Relaxed surfaces of WLi6N4 (P42/nmc)

Miller indices refer to the conventional cell with roughly a = 6.7 Å, c = 4.9 Å. A slab's termination, or an adsorbate's site, needn't be the most stable one. Unless it was free, the lattice is the bulk crystal's, which may come from another functional.

A (101) slab (36 Li, 24 N and 6 W atoms), relaxed in r2SCAN:
66
Lattice="6.6458 0 0 0 8.2505 0 0 0 26.0913" pbc="T T F"
Li 0 0.537 7.368
N 0 6.696 7.488
Li 1.529 3.234 8.033
Li 5.117 3.234 8.033
Li 1.726 7.455 8.039
Li 4.92 7.455 8.039
N 1.7 1.157 8.317
N 4.946 1.157 8.317
N 3.323 3.541 9.034
Li 3.323 5.485 9.034
W 3.323 1.669 9.107
W 0 5.829 9.089
N 0 3.927 9.151
Li 0 1.921 9.368
N 1.64 6.383 9.874
N 5.005 6.383 9.874
Li 1.411 0.161 10.257
Li 5.234 0.161 10.257
Li 1.853 4.231 10.259
Li 4.792 4.231 10.259
N 3.323 0.932 10.845
Li 3.323 7.072 10.761
N 0 1.173 11.314
Li 0 3.307 11.422
Li 1.922 1.972 11.916
Li 4.723 1.972 11.916
Li 1.431 6.108 11.906
Li 5.215 6.108 11.906
N 1.714 3.985 12.26
N 4.932 3.985 12.26
Li 3.323 0.201 12.744
N 3.323 6.429 12.901
W 0 0.449 13.046
W 3.323 4.559 13.045
N 0 6.829 13.19
Li 0 4.807 13.347
N 1.609 1.023 13.832
N 5.037 1.023 13.832
Li 1.4 3.036 14.175
Li 5.245 3.036 14.175
Li 1.892 7.15 14.186
Li 4.754 7.15 14.186
Li 3.323 1.701 14.669
N 3.323 3.835 14.777
N 0 4.076 15.246
Li 0 6.187 15.33
Li 1.469 0.777 15.832
Li 5.176 0.777 15.832
Li 1.911 4.847 15.834
Li 4.734 4.847 15.834
N 1.682 6.875 16.217
N 4.963 6.875 16.217
Li 3.323 3.087 16.723
N 3.323 1.081 16.941
W 0 3.339 16.984
W 3.323 7.429 17.002
N 0 1.467 17.057
Li 0 7.773 17.057
N 1.623 3.851 17.774
N 5.023 3.851 17.774
Li 1.794 1.774 18.059
Li 4.852 1.774 18.059
Li 1.597 5.804 18.052
Li 5.048 5.804 18.052
N 3.323 6.562 18.603
Li 3.323 4.471 18.724

A (001) slab (36 Li, 24 N and 6 W atoms), relaxed in r2SCAN:
66
Lattice="6.6458 0 0 0 6.6458 0 0 0 31.0702" pbc="T T F"
Li 3.323 0 7.516
N 3.323 1.649 8.537
N 3.323 4.996 8.537
W 3.323 3.323 9.389
Li 1.544 1.509 9.513
Li 5.102 1.509 9.513
Li 1.544 5.137 9.513
Li 5.102 5.137 9.513
Li 3.323 0 9.828
N 1.76 3.323 10.421
N 4.886 3.323 10.421
N 1.592 0 10.854
N 5.054 0 10.854
Li 0 3.323 11.265
W 0 0 11.849
Li 1.906 1.935 11.891
Li 4.74 1.935 11.891
Li 1.906 4.711 11.891
Li 4.74 4.711 11.891
Li 3.323 0 12.259
N 0 1.592 12.836
N 0 5.054 12.836
N 3.323 1.716 13.341
N 3.323 4.93 13.341
Li 0 3.323 13.856
Li 1.412 1.414 14.315
Li 5.234 1.414 14.315
W 3.323 3.323 14.314
Li 1.412 5.232 14.315
Li 5.234 5.232 14.315
Li 3.323 0 14.722
N 1.719 3.323 15.287
N 4.927 3.323 15.287
N 1.604 0 15.783
N 5.042 0 15.783
Li 0 3.323 16.348
W 0 0 16.756
Li 1.911 1.909 16.755
Li 4.735 1.909 16.755
Li 1.911 4.737 16.755
Li 4.735 4.737 16.755
Li 3.323 0 17.214
N 0 1.607 17.73
N 0 5.039 17.73
N 3.323 1.731 18.234
N 3.323 4.914 18.234
Li 0 3.323 18.811
Li 1.417 1.388 19.179
Li 5.229 1.388 19.179
W 3.323 3.323 19.221
Li 1.417 5.258 19.179
Li 5.229 5.258 19.179
Li 3.323 0 19.805
N 1.731 3.323 20.216
N 4.915 3.323 20.216
N 1.563 0 20.649
N 5.083 0 20.649
Li 0 3.323 21.243
Li 1.779 1.814 21.557
Li 4.867 1.814 21.557
Li 1.779 4.832 21.557
Li 4.867 4.832 21.557
W 0 0 21.681
N 0 1.673 22.533
N 0 4.972 22.533
Li 0 3.323 23.554

A (102) slab (60 Li, 40 N and 10 W atoms), relaxed in r2SCAN:
110
Lattice="6.6458 0 0 0 14.1623 0 0 0 28.919" pbc="T T F"
Li 0 11.377 7.452
N 1.661 11.696 8.424
N 4.985 11.696 8.424
Li 1.513 13.765 8.698
Li 5.133 13.765 8.698
N 0 3.011 9.156
W 3.323 11.984 9.24
Li 0 5.025 9.639
Li 0 12.136 9.621
N 3.323 13.807 9.696
Li 1.726 3.576 9.894
Li 4.919 3.576 9.894
Li 1.509 10.332 9.923
Li 5.137 10.332 9.923
N 0 14.074 10.007
Li 3.323 1.461 10.294
W 0 1.747 10.469
N 1.692 5.356 10.721
N 4.954 5.356 10.721
N 3.323 10.816 10.723
Li 1.532 7.356 11.055
Li 5.113 7.356 11.055
Li 1.871 14.051 11.097
Li 4.775 14.051 11.097
N 0 10.769 11.198
N 1.643 2.061 11.371
N 5.003 2.061 11.371
W 3.323 5.612 11.616
Li 0 12.858 11.942
Li 0 5.774 11.97
N 3.323 7.426 12.049
Li 3.323 9.413 12.138
Li 1.938 11.418 12.07
Li 4.708 11.418 12.07
Li 1.409 3.865 12.311
Li 5.237 3.865 12.311
N 0 7.768 12.3
Li 3.323 2.447 12.416
W 0 9.608 12.677
N 1.712 13.24 12.952
N 4.934 13.24 12.952
N 3.323 4.443 13.091
Li 1.43 1.213 13.222
Li 5.216 1.213 13.222
Li 1.926 7.835 13.438
Li 4.72 7.835 13.438
N 0 4.57 13.603
N 1.592 9.94 13.612
N 5.054 9.94 13.612
W 3.323 13.569 13.865
Li 0 13.722 14.22
N 3.323 1.239 14.266
Li 0 6.624 14.343
Li 1.922 5.169 14.397
Li 4.724 5.169 14.397
Li 1.401 11.782 14.522
Li 5.245 11.782 14.522
Li 3.323 10.328 14.576
N 0 1.55 14.653
Li 3.323 3.229 14.699
W 0 3.382 15.054
N 1.731 7.011 15.307
N 4.915 7.011 15.307
N 3.323 12.381 15.316
Li 1.397 9.116 15.481
Li 5.248 9.116 15.481
Li 1.893 1.576 15.697
Li 4.753 1.576 15.697
N 0 12.508 15.828
N 1.611 3.711 15.967
N 5.035 3.711 15.967
W 3.323 7.343 16.242
Li 0 0.342 16.503
N 3.323 9.183 16.619
Li 1.914 13.086 16.608
Li 4.732 13.086 16.608
Li 1.385 5.534 16.85
Li 5.261 5.534 16.85
Li 0 7.538 16.781
N 0 9.525 16.87
Li 3.323 11.177 16.949
Li 3.323 4.094 16.977
W 0 11.339 17.303
N 1.68 0.728 17.548
N 4.966 0.728 17.548
N 3.323 6.182 17.721
Li 1.452 2.9 17.822
Li 5.194 2.9 17.822
Li 1.79 9.596 17.864
Li 4.855 9.596 17.864
N 0 6.135 18.196
N 1.631 11.595 18.198
N 5.015 11.595 18.198
W 3.323 1.042 18.45
Li 0 1.328 18.625
N 3.323 2.877 18.912
Li 1.814 6.619 18.996
Li 4.831 6.619 18.996
Li 1.597 13.375 19.025
Li 5.049 13.375 19.025
N 0 3.144 19.223
Li 3.323 4.815 19.298
Li 3.323 11.926 19.28
W 0 4.967 19.679
N 3.323 13.941 19.763
Li 1.81 3.187 20.221
Li 4.835 3.187 20.221
N 1.662 5.255 20.495
N 4.984 5.255 20.495
Li 3.323 5.574 21.467

A (112) slab (60 Li, 40 N and 10 W atoms), relaxed in r2SCAN:
110
Lattice="9.3986 0 0 0 10.5942 0 0 0 26.1953" pbc="T T F"
N 1.15 2.958 7.537
N 8.249 8.255 7.537
Li 9.374 4.635 7.611
Li 0.025 9.932 7.611
Li 2.285 4.587 7.912
Li 7.113 9.884 7.912
N 8.259 0.832 8.432
N 1.139 6.129 8.432
W 0.03 2.278 8.802
Li 6.848 2.349 8.77
Li 2.59 2.473 8.758
Li 2.551 7.646 8.77
W 9.369 7.575 8.802
Li 6.809 7.77 8.758
N 8.288 3.718 9.225
N 1.111 9.015 9.225
N 3.567 4.006 9.542
N 5.832 9.303 9.542
Li 7.209 5.233 9.677
Li 2.189 10.53 9.677
Li 4.814 0.412 9.815
Li 4.585 5.709 9.815
Li 0.044 5.167 10.013
Li 9.355 10.464 10.013
Li 7.106 0.381 10.126
Li 2.293 5.678 10.126
N 1.228 1.666 10.163
N 8.171 6.963 10.163
N 5.823 1.925 10.514
N 3.575 7.222 10.514
Li 1.998 3.4 10.942
W 4.691 3.384 10.894
W 4.707 8.681 10.894
Li 7.401 8.697 10.942
Li 7.403 3.337 10.963
Li 1.996 8.634 10.963
N 5.818 4.852 11.243
N 3.58 10.149 11.243
Li 2.381 1.151 11.682
N 1.141 5.077 11.721
Li 7.017 6.448 11.682
N 8.258 10.374 11.721
Li 0.035 1.607 11.843
Li 9.364 6.904 11.843
Li 4.705 1.003 12.189
Li 4.694 6.3 12.189
N 3.582 2.83 12.31
N 5.817 8.127 12.31
Li 7.078 1.443 12.365
Li 2.32 6.74 12.365
N 8.259 3.052 12.758
N 1.139 8.349 12.758
Li 2.703 4.513 13.098
Li 6.699 4.513 13.098
W 9.396 4.513 13.098
W 0.003 9.81 13.098
Li 2.7 9.81 13.098
Li 6.696 9.81 13.098
N 1.139 0.676 13.438
N 8.259 5.973 13.438
Li 2.32 2.285 13.83
Li 7.078 7.582 13.83
N 5.817 0.898 13.885
N 3.582 6.195 13.885
Li 4.694 2.725 14.006
Li 4.705 8.023 14.006
Li 9.364 2.121 14.352
Li 0.035 7.418 14.352
Li 7.017 2.577 14.513
N 1.141 3.948 14.475
Li 2.381 7.875 14.513
N 8.258 9.245 14.475
N 5.818 4.174 14.952
N 3.58 9.471 14.952
Li 1.996 0.391 15.232
Li 7.403 5.688 15.232
W 4.707 0.345 15.301
Li 7.401 0.328 15.254
Li 1.998 5.626 15.254
W 4.691 5.642 15.301
N 3.575 1.803 15.681
N 5.823 7.1 15.681
N 8.171 2.063 16.033
N 1.228 7.36 16.033
Li 2.293 3.347 16.07
Li 7.106 8.644 16.07
Li 0.044 3.859 16.182
Li 9.355 9.156 16.182
Li 4.585 3.316 16.38
Li 4.814 8.613 16.38
Li 7.209 3.793 16.519
Li 2.189 9.09 16.519
N 3.567 5.02 16.654
N 5.832 10.317 16.654
N 1.111 0.011 16.971
N 8.288 5.308 16.971
Li 6.809 1.255 17.437
Li 2.551 1.38 17.425
W 9.369 1.451 17.394
Li 2.59 6.552 17.437
W 0.03 6.748 17.394
Li 6.848 6.677 17.425
N 1.139 2.896 17.763
N 8.259 8.193 17.763
Li 2.285 4.438 18.284
Li 7.113 9.736 18.284
Li 9.374 4.39 18.584
Li 0.025 9.687 18.584
N 8.249 0.77 18.658
N 1.15 6.067 18.658
